Relaxed structures from a DFT study of the aqueous cleavage of the Si-Ge bond of SiH2(OH)-Ge(GeH3)3 (a cluster model of SiGe) by OH⁻; 3 further explicit waters

They can include metastable forms and fragments. Learned potentials proposed many of the starting structures.

The reactants' complex (4 Ge, 19 H, 5 O and 1 Si atoms, charge -1, singlet), relaxed in B3LYP-D4 in a continuum of water:
29
pbc="F F F"
O 0.95 1.16 -1.114
Si -0.123 0.185 -1.82
Ge -1.083 -1.34 -0.23
Ge -3.186 -2.3 -1.015
Ge 0.392 -3.206 0.319
Ge -1.551 -0.166 1.861
O 2.039 2.432 2.323
O 2.664 2.72 -2.392
O 0.036 3.088 0.456
O 2.58 0.194 0.725
H 2.299 1.599 1.868
H 0.465 -0.631 -2.929
H -1.268 0.936 -2.428
H -3.791 -3.259 0.035
H -2.991 -3.104 -2.321
H -4.234 -1.199 -1.3
H 0.905 -3.914 -0.956
H -0.334 -4.264 1.181
H 1.631 -2.738 1.119
H -0.25 0.15 2.631
H -2.455 -1.003 2.795
H -2.273 1.176 1.597
H 1.308 2.762 1.754
H 2.59 3.576 -1.946
H 2.003 2.132 -1.921
H 0.343 2.35 -0.154
H -0.81 2.779 0.812
H 1.952 0.519 0.009
H 2.191 -0.635 1.04

The products' complex (4 Ge, 19 H, 5 O and 1 Si atoms, charge -1, singlet), relaxed in B3LYP-D4 in a continuum of water:
29
pbc="F F F"
O -2.592 -0.938 -1.028
Si -2.366 -1.624 0.475
Ge 1.383 -0.014 -0.369
Ge 0.853 -1.164 -2.45
Ge 2.991 -1.3 0.929
Ge 2.226 2.215 -0.87
O -2.384 -0.586 1.692
O -1.826 1.691 -1.412
O -0.282 -0.617 3.306
O -2.168 1.971 1.264
H -2.219 -0.04 -1.198
H -3.469 -2.633 0.543
H -1.084 -2.396 0.435
H -0.153 -0.361 -3.3
H 2.144 -1.336 -3.282
H 0.265 -2.567 -2.194
H 4.33 -1.419 0.171
H 3.271 -0.626 2.291
H 2.467 -2.727 1.201
H 1.167 3.026 -1.652
H 2.567 2.997 0.417
H 3.5 2.14 -1.737
H 0.105 0.149 0.474
H -1.919 1.903 -0.446
H -0.898 1.874 -1.623
H 0.465 -0.357 2.746
H -1.07 -0.616 2.682
H -2.284 0.978 1.447
H -3.019 2.376 1.488

An intermediate (4 Ge, 19 H, 5 O and 1 Si atoms, charge -1, singlet), relaxed in B3LYP-D4 in a continuum of water:
29
pbc="F F F"
O -1.982 1.308 1.083
Si -0.484 1.868 0.19
Ge 0.676 -0.2 0.776
Ge 3.013 -0.368 0.065
Ge 0.741 -0.446 3.214
Ge -0.327 -2.301 0.031
O 0.864 2.405 -0.928
O -3.342 -0.266 -0.593
O 0.716 0.607 -2.92
O -1.999 -0.151 -3.081
H -1.844 1.009 1.994
H -0.217 2.97 1.166
H -1.385 2.064 -0.977
H 3.79 -1.452 0.853
H 3.143 -0.734 -1.435
H 3.777 0.965 0.264
H 1.267 -1.83 3.667
H 1.649 0.618 3.877
H -0.668 -0.275 3.836
H -1.73 -2.538 0.64
H -0.475 -2.379 -1.505
H 0.549 -3.505 0.46
H 1.737 2.46 -0.51
H -3.265 -1.178 -0.274
H -2.851 0.281 0.085
H 0.84 1.283 -2.195
H 1.267 -0.142 -2.649
H -2.401 -0.179 -2.185
H -1.059 0.105 -2.947

An intermediate (4 Ge, 19 H, 5 O and 1 Si atoms, charge -1, singlet), relaxed in B3LYP-D4 in a continuum of water:
29
pbc="F F F"
O 1.418 1.399 -1.667
Si 1.649 0.131 -2.711
Ge -1.265 0.661 0.133
Ge -1.332 -0.443 2.361
Ge -2.27 -1.288 -1.04
Ge -3.42 1.864 0.413
O 2.487 -1.102 -2.029
O 1.511 -2.132 0.228
O 3.197 1.784 0.432
O 2.398 -0.293 2.038
H 0.61 1.317 -1.082
H 2.483 0.634 -3.821
H 0.32 -0.328 -3.181
H -0.467 0.298 3.428
H -0.756 -1.89 2.355
H -2.731 -0.587 3.036
H -3.558 -1.923 -0.43
H -1.272 -2.484 -1.143
H -2.655 -0.988 -2.52
H -3.321 3.07 1.396
H -3.945 2.496 -0.911
H -4.625 1.031 0.95
H 2.686 0.478 1.488
H 1.767 -1.47 0.921
H 0.541 -2.102 0.194
H 2.632 1.686 -0.369
H 4.104 1.648 0.118
H 1.701 0.055 2.615
H 2.113 -1.523 -1.202
